Relaxed structures: Pnnm CuSe2(101) on Fm-3m TiN(100)

1 cell of CuSe2(101) on 4 of TiN(100), with [10-1] along [011]; the film is strained by −3.4% and −4.2% in the plane and +6.2% along its normal. The learned potential PET-MAD placed the film on the substrate, for up to three pairs of terminations. DFT then relaxed up to 6 Å on each side of the interface, with the rest of the substrate held and the rest of the film rigid, and the same atoms of each slab alone.

The interface (8 Cu, 24 N, 16 Se and 24 Ti atoms), relaxed in r2SCAN+rVV10:
72
Lattice="5.9858 0 0 0 5.9858 0 0 0 38.4" pbc="T T F"
N 0.001 0 7.197
N 2.994 0 7.197
N 0.001 2.993 7.197
N 2.994 2.993 7.197
Ti 1.496 1.494 7.38
Ti 4.489 1.494 7.38
Ti 1.496 4.487 7.38
Ti 4.489 4.487 7.38
N 1.496 1.495 9.36
N 4.489 1.495 9.36
Ti 2.991 2.991 9.38
Ti 5.984 2.991 9.38
N 1.496 4.488 9.36
N 4.489 4.488 9.36
Ti 2.991 5.984 9.38
Ti 5.984 5.984 9.38
Ti 1.494 1.496 11.461
Ti 4.487 1.496 11.461
N -0.001 2.992 11.49
N 2.992 2.992 11.49
Ti 1.494 4.489 11.461
Ti 4.487 4.489 11.461
N -0.001 5.984 11.49
N 2.992 5.984 11.49
N 1.496 1.496 13.57
N 4.488 1.496 13.57
Ti -0.001 2.993 13.618
Ti 2.993 2.994 13.61
N 1.496 4.489 13.566
N 4.489 4.489 13.566
Ti 0 5.984 13.61
Ti 2.992 5.984 13.619
N 0 0.001 15.719
N 2.993 0.003 15.728
Ti 1.498 1.497 15.692
Ti 4.49 1.494 15.692
N 0 2.989 15.728
N 2.993 2.99 15.719
Ti 1.497 4.488 15.687
Ti 4.487 4.49 15.687
Ti 2.995 0.015 17.725
Ti 0.002 2.977 17.725
N 1.5 1.501 17.823
N 4.493 1.491 17.823
Ti 2.998 3.006 17.793
N 1.499 4.482 17.758
N 4.492 4.495 17.758
Ti 0.005 5.971 17.793
Se 3.263 3.663 20.369
Se 0.27 5.316 20.37
Cu 5.457 3.104 21.199
Cu 2.465 5.875 21.201
Se 4.725 0.754 21.486
Se 1.73 2.238 21.482
Se 5.378 3.73 23.63
Se 2.385 5.247 23.629
Cu 4.662 0.091 23.995
Cu 1.669 2.898 23.988
Se 0.901 0.707 24.765
Se 3.891 2.284 24.764
Se 1.417 3.712 26.873
Se 4.41 5.266 26.863
Cu 3.679 3.011 27.485
Cu 0.687 5.964 27.501
Se 2.962 0.719 28.018
Se 5.947 2.27 28.013
Se 3.549 3.726 30.173
Se 0.554 5.251 30.171
Cu 2.851 0.105 30.467
Cu 5.845 2.882 30.463
Se 5.061 0.715 31.303
Se 2.066 2.275 31.298

The strained slab of Pnnm CuSe2(101) alone (8 Cu and 16 Se atoms), relaxed in r2SCAN+rVV10:
24
Lattice="5.9858 0 0 0 5.9858 0 0 0 24" pbc="T T F"
Se 3.298 3.717 6.566
Se 0.305 5.269 6.566
Cu 5.488 3.122 7.42
Cu 2.495 5.863 7.42
Se 4.804 0.737 7.689
Se 1.811 2.263 7.688
Se 5.412 3.721 9.849
Se 2.418 5.263 9.849
Cu 1.696 2.92 10.248
Cu 4.689 0.077 10.255
Se 0.945 0.706 10.979
Se 3.935 2.293 10.975
Se 1.499 3.714 13.014
Se 4.492 5.268 13.004
Cu 3.76 3.013 13.626
Cu 0.768 5.966 13.642
Se 3.044 0.721 14.159
Se 0.042 2.272 14.154
Se 3.63 3.728 16.314
Se 0.635 5.253 16.312
Cu 2.933 0.107 16.608
Cu 5.927 2.885 16.605
Se 5.142 0.717 17.444
Se 2.148 2.277 17.439
